Relaxed structures from a DFT study of one Au atom on free-standing monolayer h-BN with a four-atom hole (one B and its three neighbours)

They can include metastable forms and reference structures, such as a clean host or a free molecule. Learned potentials proposed many of the starting structures, and made any amorphous part.

A slab (AuB35N33, net moment 1 μB), relaxed in r2SCAN+rVV10:
69
Lattice="14.9964 0 0 -7.4982 12.9873 0 0 0 14" pbc="T T F"
N 1.213 3.621 6.143
N 3.708 3.604 6.122
N 6.233 3.612 6.148
B 2.469 4.335 6.126
B 4.975 4.329 6.126
N 2.477 5.782 6.124
N 4.982 5.781 6.114
N 7.486 5.782 6.148
B 3.729 6.504 6.118
B 6.236 6.513 6.126
N 3.728 7.95 6.124
N 6.23 7.972 6.121
B 4.978 8.681 6.126
N 4.968 10.125 6.143
B 7.488 0.011 6.216
N 12.735 1.305 6.211
N 2.326 1.44 6.212
N 10.068 1.43 6.203
N 4.935 1.458 6.203
N 7.498 1.453 6.198
B -1.002 2.137 6.209
B 11.384 2.085 6.206
B 1.027 2.188 6.194
B 3.646 2.159 6.168
B 6.219 2.168 6.181
B 8.782 2.156 6.194
N -1.224 3.583 6.198
N 8.76 3.6 6.18
N 11.293 3.552 6.203
B -2.48 4.304 6.204
B 7.496 4.33 6.158
B 10.021 4.303 6.193
B -0.015 4.365 6.168
N -2.512 5.763 6.208
N -0.023 5.797 6.169
N 9.988 5.767 6.198
B -1.277 6.509 6.199
B 1.229 6.511 6.15
B 8.73 6.516 6.181
B 11.232 6.496 6.216
N -3.784 7.95 6.245
N -1.284 7.955 6.219
N 1.222 7.952 6.164
N 8.703 7.983 6.203
B -0.031 8.675 6.202
B 2.473 8.666 6.15
B 7.451 8.749 6.168
N -0.033 10.121 6.219
N 2.466 10.108 6.168
N 7.413 10.252 6.212
B 1.222 10.837 6.199
B 3.71 10.817 6.168
B 6.116 11.002 6.194
N -1.279 12.288 6.245
N 1.251 12.28 6.208
N 3.783 12.255 6.198
B 5.146 12.786 6.209
B 2.53 12.982 6.204
B 4.956 0.018 6.266
B -2.536 8.677 6.256
B 9.96 8.685 6.266
N -2.54 10.124 6.293
B -1.285 10.844 6.256
N -5.05 10.133 6.365
B -3.791 10.846 6.359
N -3.803 12.293 6.365
B 2.432 0.009 6.474
B 8.706 10.876 6.474
Au -6.503 12.412 7.886

A slab (AuB35N33, net moment 1 μB), relaxed in r2SCAN+rVV10:
69
Lattice="14.9964 0 0 -7.4982 12.9873 0 0 0 14" pbc="T T F"
N 8.778 3.583 6.944
B 7.518 4.312 6.94
N 7.5 5.756 6.93
B 6.242 6.483 6.938
B 8.746 6.48 6.938
N 6.219 7.919 6.931
N 8.718 7.934 6.936
B 7.448 8.651 6.917
N 7.409 10.092 6.905
B 6.159 10.949 6.938
B 4.956 0.02 7.007
B 2.43 0.082 7.012
N 12.696 1.333 6.956
N 7.519 1.439 6.975
N 10.075 1.415 6.967
N 2.445 1.515 6.985
N 4.977 1.46 6.983
B -1.085 2.134 6.982
B 8.8 2.139 6.961
B 11.374 2.084 6.957
B 1.15 2.2 6.992
B 3.731 2.203 6.979
B 6.256 2.162 6.969
N 11.303 3.549 6.958
N -1.211 3.577 6.992
N 1.232 3.625 6.997
N 3.745 3.631 6.972
N 6.256 3.603 6.951
B -2.474 4.301 6.98
B 2.494 4.345 6.989
B 5.005 4.335 6.96
B 10.035 4.289 6.95
B -0.004 4.36 7.004
N 10.004 5.747 6.952
N -2.503 5.758 6.993
N -0.017 5.791 7.016
N 2.484 5.784 6.998
N 4.991 5.771 6.958
B -1.273 6.508 7.014
B 1.234 6.51 7.016
B 3.74 6.502 6.983
B 11.238 6.487 6.979
N -3.784 7.943 6.994
N 1.22 7.947 7.027
N 3.73 7.943 6.993
N -1.287 7.953 7.028
B -2.542 8.678 7.02
B -0.033 8.672 7.033
B 2.475 8.661 7.018
B 4.984 8.667 6.97
B 9.954 8.666 6.976
N -5.076 10.132 7.006
N -2.56 10.13 7.03
N -0.039 10.116 7.035
N 2.467 10.096 7.027
N 4.973 10.111 6.986
B -1.293 10.84 7.029
B 1.226 10.826 7.028
B 3.721 10.803 7.012
B 8.637 10.785 6.992
B -3.819 10.856 7.024
N 3.812 12.233 7.009
N -3.833 12.308 7.021
N -1.28 12.283 7.015
N 1.265 12.266 7.013
B 5.185 12.79 6.972
B 0.003 12.986 7.001
B 2.558 12.961 6.999
Au -7.108 12.711 7.095

A slab (AuB35N33, net moment 1 μB), relaxed in r2SCAN+rVV10:
69
Lattice="14.9964 0 0 -7.4982 12.9873 0 0 0 14" pbc="T T F"
N -1.222 3.618 6.142
N 8.754 3.608 6.146
N 11.279 3.601 6.12
B -2.477 4.331 6.125
B 10.013 4.326 6.124
N -2.485 5.779 6.123
N 7.502 5.778 6.146
N 10.005 5.777 6.112
B -3.738 6.501 6.117
B 8.752 6.51 6.124
N -3.737 7.947 6.123
N 8.757 7.969 6.12
B -4.987 8.678 6.125
N -4.977 10.122 6.142
B 7.5 0.007 6.217
N 2.252 1.301 6.21
N 4.919 1.427 6.202
N 7.49 1.45 6.197
N 12.662 1.437 6.211
N 10.053 1.454 6.203
B 0.993 2.134 6.208
B 3.604 2.081 6.205
B -1.036 2.185 6.193
B 6.206 2.152 6.192
B 8.768 2.164 6.18
B 11.341 2.155 6.167
N 3.695 3.548 6.202
N 1.215 3.58 6.197
N 6.228 3.596 6.178
B 2.471 4.3 6.204
B 4.966 4.3 6.192
B 7.492 4.326 6.155
B 0.007 4.361 6.167
N 0.014 5.794 6.169
N 2.503 5.76 6.208
N 5 5.763 6.197
B -1.238 6.508 6.151
B 1.268 6.506 6.201
B 3.756 6.492 6.217
B 6.258 6.512 6.18
N -1.231 7.948 6.166
N 3.775 7.946 6.246
N 1.275 7.951 6.221
N 6.285 7.98 6.203
B -2.482 8.663 6.151
B 0.022 8.672 6.205
B 7.537 8.745 6.167
N -2.474 10.104 6.169
N 0.024 10.117 6.221
N 7.574 10.249 6.211
B -3.719 10.814 6.167
B -1.23 10.834 6.201
B -6.125 10.999 6.193
N -3.791 12.251 6.197
N -1.26 12.276 6.208
N 1.27 12.285 6.246
B -5.155 12.782 6.208
B -2.539 12.979 6.204
B 10.032 0.015 6.267
B 2.527 8.674 6.258
B 5.028 8.682 6.267
N 2.531 10.121 6.295
B 1.276 10.84 6.258
N 5.041 10.13 6.366
B 3.782 10.843 6.36
N 3.794 12.289 6.366
B 12.557 0.005 6.474
B 6.282 10.873 6.474
Au 6.492 12.407 7.888

A slab (AuB35N33, net moment 1 μB), relaxed in r2SCAN+rVV10:
69
Lattice="14.9964 0 0 -7.4982 12.9873 0 0 0 14" pbc="T T F"
Au 7.053 12.776 6.918
B 7.485 -0.001 7.021
B 10.015 0.022 7.022
B 12.509 0.102 7.008
N 2.294 1.315 7.034
N 4.908 1.413 7.031
N 7.461 1.438 7.035
B 0.975 2.09 7.023
B 3.605 2.084 7.03
B 6.184 2.141 7.034
B 8.726 2.161 7.046
N 3.675 3.543 7.02
N -1.24 3.613 7.015
N 1.178 3.558 6.99
N 6.2 3.582 7.036
N 8.722 3.603 7.049
B -2.496 4.326 7.028
B 2.436 4.28 6.998
B 4.938 4.285 7.023
B 7.462 4.309 7.039
B 9.979 4.328 7.046
B -0.014 4.351 6.994
N 2.481 5.747 6.99
N 4.973 5.744 7.013
N -2.496 5.774 7.013
N 0 5.791 6.987
N 7.479 5.756 7.03
N 9.989 5.768 7.031
B -1.247 6.502 6.997
B 1.253 6.501 6.985
B 3.734 6.48 6.998
B 6.231 6.477 7.018
B 8.738 6.473 7.028
B 11.247 6.485 7.019
N -3.743 7.932 7.011
N -1.238 7.945 6.994
N 3.768 7.943 6.99
N 6.262 7.935 7.009
N 8.759 7.917 7.02
N 1.27 7.952 6.984
B 7.528 8.643 7.014
B 10.002 8.643 7.013
B -2.489 8.652 7.001
B 0.017 8.668 6.989
B 2.524 8.675 6.985
B 5.025 8.674 6.994
N -4.987 10.096 7.008
N -2.487 10.095 7.001
N 0.021 10.114 6.993
N 2.542 10.128 6.985
N 5.065 10.141 6.985
N 7.576 10.1 7.011
B -3.732 10.799 7.006
B -1.238 10.824 7.002
B 1.276 10.838 6.995
B 6.342 10.831 6.992
B -6.181 10.88 7.007
B 3.801 10.854 6.985
N -3.807 12.235 7.011
N -1.273 12.264 7.013
N 1.261 12.281 7.011
N 3.802 12.305 6.997
B -5.119 12.849 7.015
B -2.548 12.968 7.019
N 9.998 1.459 7.051
N 12.522 1.513 7.082
B -1.108 2.167 7.053
B 11.254 2.2 7.068
N 11.234 3.63 7.055
